Relaxed point defects in Ag2CdSiSeS3 (Cm)

Each is one defect in a periodic cell, named by the atoms that it adds and removes. Nearby atoms may have rearranged, and its site needn't be the most stable one. Unless it was free, the lattice is the bulk crystal's, which may come from another functional.

P in place of one S atom (Ag12Cd6PS17Se6Si6, charge +1), loosely relaxed in r2SCAN:
48
Lattice="7.9642 -3.9384 -5.8255 -8.0426 3.9384 -5.8711 8.0034 7.8767 0.0228" pbc="T T T"
S 1.675 2.145 -10.497
S 5.905 6.133 -10.138
Si 1.842 3.679 -9.062
Cd 1.765 0.026 -8.969
Cd 6.12 3.909 -8.967
Cd -2.042 3.85 -8.781
Si 5.818 7.831 -8.837
P 3.966 0.705 -7.772
Se 3.788 3.108 -7.708
S 0.283 3.781 -7.617
S 4.081 7.646 -7.587
S 8.213 3.917 -7.498
Se 7.55 0.125 -7.425
Se -4.326 3.92 -7.409
Se -0.293 7.849 -7.374
Se 7.597 7.886 -7.409
Se 11.699 4.213 -7.334
Ag 3.761 -1.264 -6.158
Ag 7.49 -2.077 -5.963
Ag 12.066 1.998 -5.965
Ag 0.384 5.671 -5.976
Ag 3.961 9.548 -5.939
Ag 8.117 5.788 -5.812
Ag -4.011 6.059 -5.827
Ag -0.034 9.988 -5.814
Ag -0.148 2.067 -5.721
Ag 8.225 2.108 -5.7
Ag 4.159 6.342 -5.548
Ag 4.121 1.442 -5.388
S -1.822 5.742 -4.598
S 5.694 -2.274 -4.263
S 1.966 9.576 -4.309
S 10.2 1.583 -4.195
S 1.9 1.727 -4.224
S 6.143 2.198 -4.191
S -2.217 2.351 -4.245
S 6.105 5.635 -4.225
S 2.075 6.151 -4.162
S 10.047 6.173 -4.245
Si -2.091 4.198 -3.156
Si 1.917 -0.009 -2.956
Cd 9.901 3.903 -3.001
Si 1.951 7.925 -2.959
Cd 5.961 7.927 -2.962
Cd 1.921 3.918 -2.858
Si 5.967 3.927 -2.934
S 0.185 -0.026 -1.715
S 4.226 3.968 -1.709

P in place of one S atom (Ag24Cd12PS35Se12Si12, charge -1), relaxed in r2SCAN:
96
Lattice="12.0443 0 5.8824 -0.0784 -7.8767 -11.6966 -0.0784 7.8767 -11.6966" pbc="T T T"
Cd 1.96 0 -20.481
P 4.06 -0.004 -19.182
Se 7.626 0.005 -19.137
Ag -0.039 -2.114 -17.567
Ag 3.995 -1.751 -17.552
Ag 3.991 1.755 -17.563
Ag -0.04 2.112 -17.563
S 5.916 -2.266 -15.984
S 1.921 -1.717 -15.999
S 1.921 1.718 -15.999
S 5.91 2.269 -15.988
Cd 1.863 -3.931 -14.685
Si 1.849 0.001 -14.724
Cd 5.849 0.002 -14.748
Si 9.844 0.001 -14.692
Cd 1.864 3.931 -14.685
S 0.111 0 -13.477
S 8.096 0 -13.457
S 4.128 -3.962 -13.435
S 4.128 3.963 -13.436
Se 3.632 0.003 -13.28
Se 11.636 0.001 -13.293
Se 7.639 -3.951 -13.247
Se 7.638 3.955 -13.249
Ag -0.032 -6.082 -11.693
Ag 3.982 -2.141 -11.688
Ag -0.028 -1.795 -11.709
Ag 7.974 -1.795 -11.677
Ag -0.023 1.799 -11.712
Ag 7.979 1.797 -11.681
Ag 3.983 2.146 -11.684
Ag -0.034 6.086 -11.69
Ag 3.985 -5.736 -11.631
Ag 3.99 5.737 -11.63
S 5.983 -6.185 -10.17
S 1.92 -5.619 -10.171
S 1.935 -2.203 -10.178
S 9.956 -2.23 -10.154
S 1.938 2.203 -10.176
S 9.956 2.231 -10.152
S 1.921 5.619 -10.173
S 5.983 6.186 -10.169
S 5.948 -1.717 -10.139
S 5.951 1.719 -10.141
Cd 5.862 -4.002 -8.86
Si 1.881 -3.921 -8.891
Si 9.881 -3.935 -8.855
Cd 1.906 -0.001 -8.855
Si 5.887 0.001 -8.865
Cd 9.903 0 -8.851
Si 1.881 3.922 -8.89
Si 9.882 3.937 -8.855
Cd 5.862 4 -8.86
S 0.153 -3.935 -7.624
S 8.146 -3.938 -7.614
S 4.165 0.001 -7.607
S 0.153 3.931 -7.625
S 8.147 3.938 -7.613
Se 3.639 -3.899 -7.434
Se 11.65 -3.942 -7.398
Se 7.669 0.004 -7.42
Se 3.64 3.91 -7.434
Se 11.652 3.949 -7.398
Ag 7.998 -5.761 -5.851
Ag 0.041 -2.145 -5.853
Ag 8 5.768 -5.858
Ag 8.013 -2.146 -5.84
Ag 4.022 -1.79 -5.831
Ag 4.022 1.798 -5.836
Ag 0.035 2.146 -5.848
Ag 8.012 2.15 -5.835
S 9.965 -6.171 -4.297
S 5.993 -2.214 -4.288
S 1.994 -1.709 -4.297
S 9.982 -1.708 -4.297
S 1.994 1.711 -4.298
S 9.985 1.71 -4.298
S 5.991 2.217 -4.288
S 9.964 6.173 -4.296
Si 5.935 -3.922 -2.993
Cd 9.947 -3.95 -2.988
Si 1.934 0.001 -3.008
Cd 5.93 0.002 -2.972
Si 9.93 0.002 -3.007
Si 5.936 3.925 -2.991
Cd 9.947 3.951 -2.988
S 0.204 0 -1.766
S 8.207 0 -1.755
Se 11.702 0.003 -1.552
Se 3.697 0.002 -1.548
Ag 8.075 -1.783 0.025
Ag 8.073 1.783 0.024
S 10.049 -2.237 1.548
S 10.046 2.239 1.55
Si 5.909 0 2.884
Cd 9.991 -0.001 2.86

P in place of one S atom (Ag24Cd12PS35Se12Si12, atomic moments summing to 0.6 μB), relaxed in r2SCAN:
96
Lattice="12.0443 0 5.8824 -0.0784 -7.8767 -11.6966 -0.0784 7.8767 -11.6966" pbc="T T T"
Cd 1.777 -0.011 -20.633
P 3.982 -0.01 -19.411
Se 7.605 0.006 -19.191
Ag -0.069 -2.074 -17.55
Ag 3.884 -1.529 -17.572
Ag 3.903 1.516 -17.58
Ag -0.068 2.08 -17.538
S 5.843 -2.237 -16.033
S 1.883 -1.717 -15.981
S 1.893 1.7 -15.987
S 5.841 2.231 -16.032
Cd 1.852 -3.971 -14.703
Si 1.832 -0.006 -14.695
Cd 5.83 -0.003 -14.741
Si 9.783 -0.004 -14.717
Cd 1.856 3.958 -14.714
S 4.113 -3.965 -13.462
S 8.062 -0.001 -13.456
S 4.11 3.946 -13.461
S 0.116 -0.01 -13.432
Se 7.609 -3.926 -13.288
Se 3.62 -0.007 -13.27
Se 11.582 0.004 -13.309
Se 7.609 3.921 -13.29
Ag 3.96 -5.753 -11.663
Ag 3.97 -2.163 -11.723
Ag 0.054 -1.829 -11.669
Ag 7.936 -1.801 -11.68
Ag 0.054 1.821 -11.682
Ag 7.935 1.798 -11.68
Ag 3.96 2.139 -11.716
Ag 3.968 5.738 -11.668
S 1.851 -5.63 -10.256
S 1.854 5.613 -10.26
S 5.981 -6.164 -10.219
S 9.926 -2.213 -10.156
S 9.924 2.202 -10.154
S 5.982 6.15 -10.221
S 1.994 -2.23 -10.103
S 5.91 -1.715 -10.132
S 5.91 1.702 -10.131
S 1.985 2.21 -10.1
Si 1.864 -3.992 -8.893
Cd 5.901 -3.965 -8.86
Si 9.878 -3.927 -8.872
Si 9.879 3.918 -8.872
Si 1.862 3.975 -8.895
Cd 5.911 3.951 -8.859
Cd 1.905 -0.014 -8.766
Si 5.87 -0.007 -8.839
Cd 9.91 -0.007 -8.813
S 0.147 -3.989 -7.63
S 8.153 -3.944 -7.615
S 8.157 3.932 -7.608
S 0.147 3.979 -7.628
S 4.174 -0.013 -7.536
Se 3.656 -4.128 -7.433
Se 11.647 -3.924 -7.418
Se 7.66 -0.003 -7.41
Se 11.653 3.92 -7.425
Se 3.658 4.127 -7.437
Ag 4.022 1.969 -5.955
Ag 11.885 -6.107 -5.879
Ag 7.926 -5.771 -5.872
Ag 0.044 -2.173 -5.89
Ag 4.036 -1.975 -5.931
Ag 0.046 2.169 -5.878
Ag 7.931 5.782 -5.88
Ag 11.88 6.091 -5.864
Ag 8.025 -2.148 -5.84
Ag 8.021 2.136 -5.833
S 2.008 -1.717 -4.361
S 2.011 1.707 -4.355
S 9.902 -6.175 -4.319
S 5.981 -2.244 -4.326
S 10.01 -1.717 -4.316
S 10.012 1.703 -4.319
S 5.972 2.236 -4.33
S 9.899 6.163 -4.312
Si 1.939 -0.007 -3.067
Si 5.906 -3.947 -3.032
Cd 9.934 -3.948 -3.007
Cd 5.921 -0.003 -3.038
Si 9.931 -0.006 -3.029
Si 5.907 3.939 -3.035
Cd 9.935 3.929 -3.005
S 0.196 -0.01 -1.83
S 8.19 -0.005 -1.796
Se 3.692 -0.006 -1.598
Se 11.675 0 -1.54
Ag 8.098 -1.805 -0.036
Ag 8.098 1.8 -0.034
S 10.042 -2.263 1.518
S 10.042 2.253 1.521
Si 5.976 -0.007 2.759
Cd 10.003 -0.006 2.785
